Relaxed point defects in AlTaO4 (C2/m)

Each is one defect in a periodic cell, named by the atoms that it adds and removes. Nearby atoms may have rearranged, and its site needn't be the most stable one. Unless it was free, the lattice is the bulk crystal's, which may come from another functional.

One interstitial Al atom (Al17O64Ta16, charge +2, atomic moments summing to 0.8 μB), loosely relaxed in r2SCAN:
97
Lattice="1.9554 7.5567 -6.1536 1.9554 -7.5567 -6.1536 -10.176 0 -6.1407" pbc="T T T"
Al -4.451 -0.014 -16.481
O -6.266 -0.004 -16.203
O -4.343 -0.002 -14.508
Al -3.965 -1.891 -14.297
Al -3.983 1.866 -14.281
O -5.92 -1.893 -14.129
O 0.195 -0.06 -14.093
O -5.927 1.897 -14.136
Ta -6.406 -3.778 -13.916
Ta -6.41 -0.011 -13.932
Ta -6.37 3.778 -13.88
O -3.815 -1.888 -12.494
O 2.264 0.013 -12.456
O -3.812 1.898 -12.475
O -6.501 -3.779 -12.112
O -0.509 -1.933 -12.137
O -6.557 0.003 -12.133
O -0.468 2.066 -12.142
O -6.572 3.778 -12.104
Ta -3.986 -5.683 -10.705
Ta -3.986 -1.875 -10.705
Ta 2.13 -0.012 -10.651
Ta -3.957 1.892 -10.67
Ta -3.956 5.664 -10.669
O 1.605 -1.894 -10.467
O -4.462 0.01 -10.485
O -4.45 3.778 -10.47
O -4.403 -3.779 -10.442
O 1.638 1.902 -10.436
Al -6.328 -3.779 -10.309
Al -0.336 -1.898 -10.343
Al -6.407 0.013 -10.327
Al -0.346 1.795 -10.287
Al -6.407 3.778 -10.292
O 0.003 3.778 -10.304
O -6.031 -5.664 -10.113
O -2.177 -5.713 -10.064
O -8.143 -3.779 -10.093
O 0.007 -3.779 -10.067
O -6.031 -1.893 -10.113
O -2.177 -1.844 -10.064
O 0.028 -0.012 -10.104
O -6.038 1.894 -10.1
O -2.155 1.866 -10.063
O -6.038 5.662 -10.1
O -2.155 5.69 -10.063
O -8.221 0.003 -10.049
O -8.238 3.778 -10.015
O -4.135 -5.734 -8.417
O -0.243 -5.653 -8.357
O -0.243 -1.904 -8.357
O -4.135 -1.823 -8.417
O -6.299 0.001 -8.355
O 1.973 -0.011 -8.405
O -4.097 1.894 -8.402
O -0.186 1.923 -8.375
O 1.976 3.778 -8.437
O -0.186 5.633 -8.375
O -4.097 5.662 -8.402
O -6.289 -3.779 -8.331
O 1.942 -3.779 -8.313
O -6.288 3.778 -8.345
Al 0.137 -3.779 -8.127
Al -5.939 -1.867 -8.127
Al 0.178 0.003 -8.1
Al -5.92 1.891 -8.143
Ta -2.337 -5.772 -7.967
O -7.883 -1.897 -7.983
Ta -2.337 -1.785 -7.966
O -7.875 1.892 -7.975
O -1.755 3.778 -7.998
Al 0.158 3.778 -8.038
O -1.961 -3.779 -7.892
O -1.761 0.059 -7.94
Ta -8.365 0.011 -7.778
Ta -2.317 1.918 -7.789
Ta -2.317 5.638 -7.79
O -5.767 -1.899 -6.321
O 0.308 -0.014 -6.302
O -5.771 1.887 -6.341
O 0.343 3.778 -6.273
O -0.087 -3.779 -6.241
Al -1.942 -3.779 -6.017
O -2.423 -2.067 -5.988
O -8.512 -0.004 -5.979
O -2.464 1.931 -5.983
Ta 0.174 0.01 -4.497
Ta 0.159 3.777 -4.472
Ta 0.258 -3.779 -4.339
O -0.318 -1.903 -4.283
O -6.417 -0.011 -4.332
O -0.35 1.893 -4.313
Al -2.291 1.897 -4.189
Al -2.301 -1.796 -4.134
O -1.928 0.011 -3.95
O 0.018 0.009 -2.251
Al -1.778 -0.004 -1.946

One interstitial Ta atom (Al16O64Ta17, charge +5), loosely relaxed in r2SCAN:
97
Lattice="1.9554 7.5567 -6.1536 1.9554 -7.5567 -6.1536 -10.176 0 -6.1407" pbc="T T T"
Al -4.521 0.075 -16.496
O -6.293 0.068 -16.176
O -4.302 0.027 -14.487
Al -3.99 -1.876 -14.27
Al -3.94 1.933 -14.291
O -5.898 -1.874 -14.123
O 0.115 0.008 -14.041
O -5.814 1.904 -14
Ta -6.417 -3.779 -13.943
Ta -6.423 0.006 -13.936
Ta -6.433 3.778 -13.936
O -3.717 -1.955 -12.498
O 2.252 0.005 -12.46
O -3.434 2.401 -12.343
O -0.732 2.338 -12.19
O -6.54 -3.779 -12.141
O -0.59 -1.894 -12.12
O -6.583 -0.014 -12.135
O -6.573 3.777 -12.131
Ta -2.004 3.776 -11.617
Ta -3.953 -5.63 -10.717
Ta -3.954 -1.929 -10.717
O -4.389 0.002 -10.661
Ta 2.104 -0.003 -10.66
Ta -4.123 1.854 -10.58
Ta -4.123 5.7 -10.579
O -4.438 -3.779 -10.468
O 1.578 -1.874 -10.491
O 1.532 1.906 -10.544
O -4.505 3.777 -10.407
Al -6.42 -3.779 -10.349
Al -0.334 -1.896 -10.327
Al -6.476 -0.077 -10.342
Al -0.293 1.85 -10.259
Al -6.491 3.777 -10.328
O -6.001 -5.673 -10.127
O -8.233 -3.779 -10.054
O 0.019 -3.78 -10.101
O -6.001 -1.885 -10.127
O -0.04 0.023 -10.137
O -6.073 1.847 -10.133
O -2.19 2.288 -10.149
O -0.104 3.777 -10.148
O -2.19 5.266 -10.15
O -6.073 5.708 -10.133
O -2.167 -5.668 -10.015
O -2.167 -1.89 -10.015
O -8.248 -0.07 -10.022
O -8.258 3.778 -10.039
O -4.08 1.819 -8.509
O -4.08 5.735 -8.509
O -4.085 -5.703 -8.419
O -0.224 -5.692 -8.365
O -6.274 -3.779 -8.399
O 1.97 -3.78 -8.406
O -4.085 -1.856 -8.419
O -0.225 -1.867 -8.365
O 1.957 0.051 -8.421
O -0.287 1.879 -8.356
O -6.284 3.777 -8.398
O 1.938 3.777 -8.449
O -0.286 5.674 -8.356
O -6.258 -0.029 -8.332
O -1.791 -3.78 -8.068
Al 0.176 -3.78 -8.145
Al -5.896 -1.935 -8.137
Al 0.168 -0.01 -8.093
Al -5.945 1.874 -8.116
Al 0.141 3.778 -8.075
O -7.854 1.872 -7.969
Ta -2.278 -5.669 -7.926
Ta -2.277 -1.89 -7.927
O -1.841 -0.011 -7.886
O -1.821 3.777 -7.883
O -7.769 -1.906 -7.846
Ta -8.379 -0.008 -7.782
Ta -2.316 1.904 -7.729
Ta -2.316 5.651 -7.73
O 0.282 -3.779 -6.342
O 0.297 -0.008 -6.306
O -5.672 1.954 -6.344
O 0.301 3.777 -6.303
O -5.389 -2.403 -6.189
O -2.688 -2.342 -6.036
O -8.538 0.012 -5.981
O -2.545 1.891 -5.967
Ta 0.176 -3.78 -4.545
O -6.344 -0.004 -4.507
Ta 0.149 0 -4.507
Ta 0.135 3.777 -4.503
O -0.423 -1.909 -4.391
O -0.377 1.872 -4.338
Al -2.289 1.893 -4.174
Al -2.248 -1.853 -4.105
O -1.995 -0.026 -3.984
O 0.001 -0.054 -2.267
Al -1.787 0.007 -1.939

One interstitial Ta atom (Al16O64Ta17, charge +4, atomic moments summing to 0.8 μB), loosely relaxed in r2SCAN:
97
Lattice="1.9554 7.5567 -6.1536 1.9554 -7.5567 -6.1536 -10.176 0 -6.1407" pbc="T T T"
Al -4.508 0.066 -16.487
O -6.288 0.057 -16.174
O -4.309 0.028 -14.475
Al -3.985 -1.877 -14.272
Al -3.94 1.934 -14.268
O -5.902 -1.877 -14.122
O 0.117 0.019 -14.051
O -5.832 1.904 -14.009
Ta -6.417 -3.779 -13.942
Ta -6.423 0.005 -13.931
Ta -6.441 3.778 -13.937
O -3.735 -1.952 -12.493
O 2.25 0.007 -12.459
O -3.467 2.355 -12.37
O -0.672 2.244 -12.151
O -6.547 -3.78 -12.139
O -0.564 -1.901 -12.132
O -6.59 -0.013 -12.132
O -6.567 3.777 -12.129
Ta -1.979 3.777 -11.651
Ta -3.955 -5.634 -10.707
Ta -3.955 -1.926 -10.706
O -4.419 -0.004 -10.652
Ta 2.107 -0.005 -10.658
Ta -4.091 1.846 -10.59
Ta -4.09 5.708 -10.59
O -4.446 -3.78 -10.461
O 1.59 -1.88 -10.489
O 1.542 1.902 -10.522
O -4.472 3.777 -10.415
Al -6.423 -3.78 -10.342
Al -0.338 -1.903 -10.329
Al -6.463 -0.069 -10.334
Al -0.304 1.824 -10.283
Al -6.472 3.777 -10.324
O -2.186 2.132 -10.166
O -0.127 3.777 -10.16
O -2.186 5.423 -10.166
O -6.013 -5.67 -10.118
O -8.243 -3.779 -10.055
O 0.026 -3.78 -10.106
O -6.013 -1.889 -10.118
O -0.02 0.002 -10.131
O -6.066 1.851 -10.118
O -6.066 5.703 -10.118
O -2.168 -5.66 -10.024
O -2.168 -1.899 -10.024
O -8.244 -0.059 -10.021
O -8.251 3.778 -10.046
O -4.086 1.826 -8.491
O -4.086 5.728 -8.491
O -4.09 -5.734 -8.434
O -0.228 -5.684 -8.362
O -6.287 -3.78 -8.394
O 1.971 -3.78 -8.408
O -0.227 -1.875 -8.361
O -4.089 -1.825 -8.434
O 1.958 0.038 -8.415
O -0.281 1.873 -8.365
O -6.285 3.777 -8.391
O 1.928 3.777 -8.446
O -0.281 5.681 -8.365
O -6.265 -0.03 -8.321
O -1.776 -3.78 -8.066
Al 0.172 -3.78 -8.143
Al -5.896 -1.937 -8.114
Al 0.161 -0.022 -8.098
Al -5.941 1.875 -8.118
Al 0.122 3.777 -8.099
O -7.858 1.875 -7.968
Ta -2.296 -5.657 -7.892
O -7.788 -1.906 -7.856
Ta -2.296 -1.901 -7.892
O -1.839 -0.021 -7.898
O -1.834 3.777 -7.937
Ta -8.379 -0.007 -7.778
Ta -2.314 1.895 -7.75
Ta -2.314 5.66 -7.75
O 0.283 -3.78 -6.336
O 0.294 -0.009 -6.305
O -5.69 1.949 -6.339
O 0.284 3.777 -6.319
O -5.423 -2.357 -6.216
O -2.627 -2.249 -5.999
O -8.545 0.01 -5.978
O -2.52 1.898 -5.978
Ta 0.162 -3.78 -4.539
O -6.376 0.001 -4.497
Ta 0.151 0.002 -4.505
Ta 0.141 3.777 -4.514
O -0.414 -1.905 -4.369
O -0.366 1.878 -4.335
Al -2.294 1.901 -4.175
Al -2.26 -1.827 -4.128
O -1.976 -0.005 -3.978
O 0.003 -0.04 -2.261
Al -1.795 0.02 -1.944

O in place of one Al atom (Al15O65Ta16, charge +1, atomic moments summing to 1.8 μB), loosely relaxed in r2SCAN:
96
Lattice="1.9554 7.5567 -6.1536 1.9554 -7.5567 -6.1536 -10.176 0 -6.1407" pbc="T T T"
O -5.012 0 -17.044
O -6.241 0 -16.269
Al -3.952 -1.867 -14.269
O -4.318 0 -14.268
Al -3.951 1.866 -14.269
O -5.922 -1.887 -14.151
O 0.148 0 -14.166
O -5.922 1.887 -14.152
Ta -6.405 -3.764 -13.915
Ta -6.357 0 -13.88
Ta -6.405 3.764 -13.915
O -3.827 -1.909 -12.452
O 2.19 0 -12.514
O -3.825 1.909 -12.453
O -6.569 -3.73 -12.117
O -0.459 -1.894 -12.141
O -6.624 -0.001 -12.098
O -0.459 1.893 -12.141
O -6.567 3.728 -12.116
Ta 1.997 -0.001 -10.729
Ta -3.963 -5.698 -10.632
Ta -3.936 -1.891 -10.645
Ta -3.935 1.891 -10.646
Ta -3.964 5.696 -10.631
O -4.445 -3.748 -10.457
O 1.638 -1.898 -10.494
O -4.462 0 -10.485
O 1.638 1.897 -10.495
O -4.444 3.746 -10.45
Al -6.408 -3.699 -10.31
Al -0.338 -1.929 -10.337
Al -6.373 0 -10.304
Al -0.338 1.929 -10.337
Al -6.407 3.699 -10.309
O 0.051 -3.782 -10.11
O -6.045 -1.863 -10.052
O -2.142 -1.881 -10.052
O 0.043 0 -10.142
O -6.045 1.862 -10.052
O -2.141 1.881 -10.053
O 0.051 3.782 -10.109
O -2.155 -5.605 -10.032
O -5.97 -5.524 -10.012
O -8.219 -3.718 -10.023
O -8.237 -0.001 -9.977
O -8.218 3.718 -10.023
O -5.971 5.524 -10.013
O -2.156 5.605 -10.032
O 2.056 0 -8.501
O -4.085 -5.664 -8.363
O -0.203 -5.672 -8.372
O 1.985 -3.788 -8.406
O -4.074 -1.859 -8.382
O -0.18 -1.882 -8.375
O -4.074 1.857 -8.381
O -0.18 1.882 -8.375
O 1.985 3.787 -8.406
O -4.085 5.664 -8.362
O -0.204 5.672 -8.372
O -6.302 -3.742 -8.301
O -6.298 0 -8.328
O -6.302 3.742 -8.3
Al 0.202 0 -8.152
Al 0.171 -3.781 -8.125
Al -5.886 -1.888 -8.074
Al -5.885 1.888 -8.074
Al 0.171 3.78 -8.125
O -1.767 -3.766 -7.967
Ta -8.381 0 -7.955
O -1.743 0 -7.969
O -1.767 3.766 -7.967
Ta -2.291 -5.658 -7.797
O -7.898 -1.851 -7.845
Ta -2.275 -1.883 -7.79
O -7.898 1.85 -7.846
Ta -2.275 1.883 -7.79
Ta -2.292 5.658 -7.797
O 0.334 -3.772 -6.315
O -5.772 -1.9 -6.286
O 0.389 0 -6.343
O -5.772 1.897 -6.287
O 0.334 3.772 -6.315
O -2.434 -1.885 -5.989
O -9.225 -0.001 -6.033
O -2.433 1.884 -5.989
Ta 0.111 -0.001 -4.561
Ta 0.174 -3.768 -4.514
Ta 0.175 3.766 -4.514
O -0.338 -1.879 -4.346
O -6.222 0 -4.326
O -0.337 1.878 -4.346
Al -2.313 -1.912 -4.184
Al -2.312 1.912 -4.184
O -1.927 0 -3.993
O -0.009 0 -2.292
Al -1.844 0 -2.028

O in place of one Al atom (Al15O65Ta16, charge +3, atomic moments summing to 1.7 μB), loosely relaxed in r2SCAN:
96
Lattice="1.9554 7.5567 -6.1536 1.9554 -7.5567 -6.1536 -10.176 0 -6.1407" pbc="T T T"
O -5.058 -0.005 -17.028
O -6.24 -0.007 -16.242
O -5.889 -1.874 -14.15
Al -3.931 -1.933 -14.212
O -4.25 -0.006 -14.215
O 0.137 -0.006 -14.172
O -5.887 1.862 -14.151
Al -3.931 1.92 -14.212
Ta -6.42 -3.768 -13.93
Ta -6.405 -0.006 -13.858
Ta -6.421 3.757 -13.93
O 2.171 -0.006 -12.512
O -3.823 -1.883 -12.433
O -3.821 1.873 -12.432
O -6.59 -3.712 -12.13
O -0.465 -1.9 -12.141
O -6.631 -0.006 -12.083
O -0.465 1.887 -12.141
O -6.589 3.699 -12.131
Ta -3.901 -5.718 -10.654
Ta 1.958 -0.007 -10.734
Ta -3.903 5.706 -10.653
Ta -3.928 -1.908 -10.601
Ta -3.928 1.896 -10.6
O -4.48 -3.782 -10.474
O 1.645 -1.904 -10.484
O -4.439 -0.006 -10.495
O 1.646 1.892 -10.485
O -4.48 3.77 -10.474
Al -6.449 -3.634 -10.345
Al -0.34 -1.949 -10.337
Al -6.354 -0.006 -10.298
Al -0.34 1.936 -10.337
Al -6.449 3.622 -10.345
O 0.028 -0.006 -10.151
O -2.135 -5.64 -10.05
O 0.054 -3.793 -10.11
O -2.141 -1.914 -10.058
O -2.141 1.902 -10.057
O 0.054 3.78 -10.11
O -2.135 5.627 -10.051
O -5.983 -5.491 -10.005
O -8.226 -3.71 -10.011
O -6.047 -1.855 -10.045
O -8.229 -0.006 -9.986
O -6.047 1.843 -10.045
O -8.225 3.698 -10.01
O -5.984 5.479 -10.006
O 2.042 -0.005 -8.483
O -0.209 -5.681 -8.367
O -4.091 -5.649 -8.398
O 1.982 -3.784 -8.402
O -4.068 -1.875 -8.404
O -0.189 -1.888 -8.378
O -4.068 1.863 -8.404
O -0.189 1.876 -8.378
O 1.982 3.773 -8.402
O -4.092 5.639 -8.397
O -0.21 5.669 -8.367
O -6.293 -3.755 -8.322
O -6.269 -0.006 -8.334
O -6.293 3.743 -8.32
Al 0.177 -0.006 -8.153
Al 0.165 -3.788 -8.124
Al -5.869 -1.886 -8.069
Al -5.868 1.874 -8.068
Al 0.165 3.776 -8.124
O -1.772 -3.776 -7.977
Ta -8.357 -0.006 -8.017
O -1.755 -0.006 -7.986
O -1.772 3.764 -7.977
Ta -2.285 -5.663 -7.789
O -7.886 -1.856 -7.807
Ta -2.265 -1.891 -7.776
O -7.887 1.844 -7.806
Ta -2.266 1.88 -7.776
Ta -2.286 5.652 -7.79
O 0.328 -3.776 -6.318
O -5.72 -1.926 -6.295
O 0.375 -0.006 -6.35
O -5.72 1.915 -6.295
O 0.328 3.764 -6.317
O -2.418 -1.888 -5.984
O -9.266 -0.008 -5.974
O -2.418 1.876 -5.983
Ta 0.1 -0.007 -4.576
Ta 0.161 -3.769 -4.524
Ta 0.161 3.756 -4.524
O -6.297 -0.006 -4.362
O -0.329 -1.882 -4.329
O -0.329 1.869 -4.329
Al -2.291 -1.915 -4.181
Al -2.291 1.903 -4.181
O -1.911 -0.006 -3.989
O 0.001 -0.006 -2.25
Al -1.847 -0.006 -2.024

O in place of one Al atom (Al15O65Ta16, charge -1), loosely relaxed in r2SCAN:
96
Lattice="1.9554 7.5567 -6.1536 1.9554 -7.5567 -6.1536 -10.176 0 -6.1407" pbc="T T T"
O -6.444 0.244 -16.104
O -4.356 -0.015 -14.26
Al -3.976 1.801 -14.329
O -5.922 -1.895 -14.207
Al -3.968 -1.803 -14.248
O 0.154 -0.001 -14.136
O -5.91 1.91 -14.103
Ta -6.396 0.012 -13.982
Ta -6.387 3.767 -13.955
Ta -6.401 -3.761 -13.935
O -3.779 -1.953 -12.462
O 2.27 0.02 -12.454
O -3.804 1.954 -12.473
O -6.606 -0.011 -12.151
O -6.518 -3.73 -12.133
O -0.5 -1.876 -12.138
O -0.506 1.894 -12.139
O -6.568 3.776 -12.149
O -6.854 6.762 -10.886
Ta -3.925 -1.893 -10.663
Ta -3.951 1.896 -10.682
Ta -3.875 5.669 -10.692
Ta -4.034 -5.714 -10.634
Ta 2.058 0.039 -10.633
O 1.602 -1.888 -10.467
O -4.455 0.011 -10.507
O 1.549 1.93 -10.476
O -4.377 -3.728 -10.435
Al -6.39 -0.013 -10.361
Al -6.418 3.682 -10.353
O -4.47 3.764 -10.446
Al -6.358 -3.777 -10.308
Al -0.34 -1.874 -10.32
Al -0.361 1.913 -10.329
O -5.971 5.582 -10.229
O -5.943 -5.569 -10.074
O -8.212 -3.784 -10.066
O 0.023 -3.764 -10.087
O -6.024 -1.879 -10.101
O -0.014 0.014 -10.081
O -6.054 1.862 -10.101
O -8.233 3.737 -10.06
O 0.027 3.799 -10.085
O -2.184 -5.6 -10.009
O -2.141 -1.857 -10.035
O -8.238 -0.003 -9.991
O -2.169 1.909 -10.042
O -2.11 5.577 -10.033
O -4.099 -5.716 -8.355
O 1.975 -3.774 -8.388
O -4.081 -1.851 -8.386
O -6.281 0.002 -8.36
O 1.918 -0.02 -8.351
O -4.104 1.881 -8.377
O -6.294 3.791 -8.392
O 1.979 3.787 -8.403
O -4.11 5.666 -8.422
O -0.211 -5.661 -8.344
O -6.284 -3.762 -8.34
O -0.224 -1.882 -8.332
O -0.234 1.906 -8.338
O -0.21 5.676 -8.324
Al 0.147 -3.77 -8.114
Al -5.897 -1.908 -8.144
Al 0.134 0.013 -8.114
Al -5.912 1.897 -8.097
Al 0.153 3.786 -8.118
O -7.857 -1.895 -8.042
O -1.805 0.015 -7.957
O -1.803 -3.766 -7.949
Ta -8.336 -0.03 -7.863
O -7.887 1.87 -7.918
O -1.806 3.786 -7.948
Ta -2.314 -5.661 -7.802
Ta -2.295 -1.88 -7.778
Ta -2.313 1.9 -7.777
Ta -2.317 5.675 -7.794
O 0.306 -3.762 -6.306
O -5.744 -1.928 -6.346
O 0.265 0.02 -6.288
O -5.826 1.92 -6.302
O 0.3 3.776 -6.307
O -2.431 -1.867 -5.967
O -8.379 -0.327 -5.978
O -2.457 1.892 -5.967
Ta 0.167 -3.777 -4.498
Ta 0.121 0.018 -4.496
Ta 0.142 3.791 -4.503
O -0.331 -1.878 -4.299
O -6.086 -0.048 -4.324
O -0.359 1.9 -4.303
Al -2.274 -1.897 -4.155
Al -2.344 1.912 -4.153
O -1.924 0.003 -3.93
O 0.026 0.015 -2.207
Al -1.814 0.01 -1.937

O in place of one Al atom (Al15O65Ta16, charge -3), loosely relaxed in r2SCAN:
96
Lattice="1.9554 7.5567 -6.1536 1.9554 -7.5567 -6.1536 -10.176 0 -6.1407" pbc="T T T"
O -6.361 -0.001 -16.157
Al -4.015 -1.826 -14.302
Al -4.014 1.827 -14.301
O -4.372 0 -14.235
O -5.965 -1.918 -14.147
O 0.152 -0.001 -14.112
O -5.965 1.918 -14.148
Ta -6.384 0 -14.012
Ta -6.413 -3.784 -13.923
Ta -6.414 3.783 -13.923
O -3.854 -1.948 -12.47
O 2.281 -0.001 -12.476
O -3.854 1.948 -12.47
O -0.492 -1.898 -12.166
O -6.611 0 -12.175
O -0.491 1.896 -12.165
O -6.562 -3.785 -12.118
O -6.562 3.786 -12.118
Ta -3.962 -1.919 -10.673
Ta -3.962 1.919 -10.674
Ta -4.128 -5.825 -10.645
Ta 2.121 -0.001 -10.645
Ta -4.131 5.825 -10.645
O 1.593 -1.904 -10.48
O -4.478 -0.001 -10.501
O 1.595 1.903 -10.479
O -4.414 -3.755 -10.447
Al -0.354 -1.882 -10.358
Al -6.4 0.001 -10.38
Al -0.354 1.881 -10.357
O -4.414 3.753 -10.447
Al -6.377 -3.755 -10.29
Al -6.378 3.755 -10.29
O 0.015 -3.764 -10.101
O -8.237 -3.746 -10.055
O -6.056 -1.881 -10.098
O -8.272 0 -10.063
O -0.01 0 -10.105
O -6.056 1.881 -10.098
O -8.237 3.746 -10.056
O 0.016 3.763 -10.101
O -6.007 -5.52 -10.011
O -2.228 -5.442 -10
O -2.164 -1.872 -10.046
O -2.164 1.872 -10.045
O -2.228 5.441 -10.001
O -6.009 5.52 -10.011
O -0.228 -5.66 -8.364
O 1.956 -3.791 -8.4
O -4.111 -1.859 -8.373
O -6.305 0 -8.378
O 1.921 -0.001 -8.388
O -4.111 1.858 -8.374
O -0.23 1.887 -8.35
O 1.956 3.792 -8.4
O -0.229 5.66 -8.365
O -4.147 -5.642 -8.313
O -6.331 -3.726 -8.295
O -0.229 -1.888 -8.349
O -6.332 3.724 -8.294
O -4.148 5.643 -8.314
Al 0.133 -3.774 -8.122
Al -5.933 -1.881 -8.093
Al 0.133 0 -8.148
Al -5.933 1.88 -8.093
Al 0.133 3.775 -8.122
O -7.924 -1.877 -8.023
O -1.809 0 -7.975
O -7.927 1.876 -8.021
O -1.797 -3.756 -7.915
Ta -8.389 0 -7.914
O -1.796 3.755 -7.915
Ta -2.349 5.662 -7.851
Ta -2.347 -5.662 -7.85
Ta -2.318 -1.887 -7.789
Ta -2.319 1.887 -7.788
O 0.312 -3.766 -6.308
O -5.821 -1.898 -6.3
O 0.239 0 -6.319
O -5.818 1.898 -6.299
O 0.311 3.766 -6.308
O -8.299 -0.003 -6.066
O -2.486 -1.863 -5.979
O -2.487 1.862 -5.978
O -7.235 0 -5.086
Ta 0.146 -3.777 -4.499
Ta 0.07 0 -4.523
Ta 0.145 3.775 -4.498
O -0.387 -1.889 -4.329
O -0.387 1.888 -4.328
Al -2.409 -1.929 -4.166
Al -2.409 1.928 -4.165
O -1.99 -0.001 -3.954
O -5.498 0 -3.892
O -0.034 -0.002 -2.254
Al -1.857 -0.001 -1.959

O in place of one Al atom (Al15O65Ta16, charge +2, atomic moments summing to 0.9 μB), loosely relaxed in r2SCAN:
96
Lattice="1.9554 7.5567 -6.1536 1.9554 -7.5567 -6.1536 -10.176 0 -6.1407" pbc="T T T"
O -5.067 -0.01 -17.059
O -6.251 -0.01 -16.277
O -4.343 -0.005 -14.267
O -5.918 -1.903 -14.15
Al -3.95 -1.867 -14.225
O 0.143 -0.006 -14.171
O -5.92 1.893 -14.15
Al -3.951 1.857 -14.229
Ta -6.415 -3.772 -13.913
Ta -6.347 -0.005 -13.88
Ta -6.415 3.762 -13.912
O 2.175 -0.006 -12.513
O -3.816 -1.954 -12.43
O -3.817 1.948 -12.43
O -6.587 -3.732 -12.114
O -0.461 -1.898 -12.136
O -6.604 -0.006 -12.102
O -0.459 1.885 -12.135
O -6.587 3.719 -12.114
Ta 1.956 -0.006 -10.73
Ta -3.926 -5.717 -10.637
Ta -3.933 -1.911 -10.626
Ta -3.934 1.902 -10.628
Ta -3.92 5.701 -10.639
O -4.477 -3.79 -10.452
O 1.642 -1.908 -10.491
O -4.428 -0.004 -10.491
O 1.644 1.896 -10.49
O -4.483 3.781 -10.443
Al -6.433 -3.664 -10.319
Al -0.345 -1.95 -10.334
Al -6.336 -0.006 -10.319
Al -0.344 1.938 -10.334
Al -6.438 3.644 -10.32
O 0.05 -3.793 -10.11
O -6.039 -1.861 -10.053
O -2.142 -1.913 -10.053
O 0.022 -0.006 -10.15
O -6.041 1.848 -10.054
O -2.143 1.904 -10.054
O 0.052 3.781 -10.11
O -2.142 -5.628 -10.039
O -5.972 -5.51 -10
O -8.222 -3.706 -10.01
O -8.226 -0.005 -10.003
O -8.224 3.693 -10.011
O -5.975 5.496 -10.004
O -2.138 5.614 -10.042
O 2.062 -0.006 -8.512
O -4.09 -5.672 -8.37
O -0.204 -5.683 -8.371
O 1.981 -3.798 -8.403
O -4.066 -1.879 -8.387
O -0.181 -1.888 -8.38
O -4.067 1.867 -8.385
O -0.181 1.877 -8.38
O 1.981 3.788 -8.403
O -4.09 5.66 -8.373
O -0.205 5.671 -8.37
O -6.298 -3.749 -8.305
O -6.269 -0.006 -8.346
O -6.298 3.739 -8.306
Al 0.201 -0.006 -8.159
Al 0.168 -3.79 -8.122
Al -5.868 -1.893 -8.07
Al -5.868 1.88 -8.068
Al 0.169 3.778 -8.123
O -1.765 -3.777 -7.969
Ta -8.356 -0.005 -8.033
O -1.744 -0.005 -7.984
O -1.766 3.766 -7.969
Ta -2.291 -5.665 -7.788
Ta -2.266 -1.889 -7.784
O -7.889 -1.845 -7.802
O -7.889 1.835 -7.804
Ta -2.267 1.878 -7.784
Ta -2.291 5.654 -7.788
O 0.379 -0.005 -6.355
O 0.332 -3.779 -6.314
O -5.735 -1.902 -6.289
O -5.74 1.886 -6.287
O 0.331 3.767 -6.314
O -2.419 -1.888 -5.985
O -9.269 -0.011 -5.998
O -2.421 1.877 -5.985
Ta 0.103 -0.006 -4.579
Ta 0.171 -3.77 -4.515
Ta 0.168 3.757 -4.515
O -0.33 -1.881 -4.337
O -6.266 -0.009 -4.339
O -0.332 1.869 -4.337
Al -2.297 -1.918 -4.182
Al -2.301 1.905 -4.182
O -1.918 -0.007 -3.996
O 0 -0.005 -2.271
Al -1.842 -0.006 -2.026
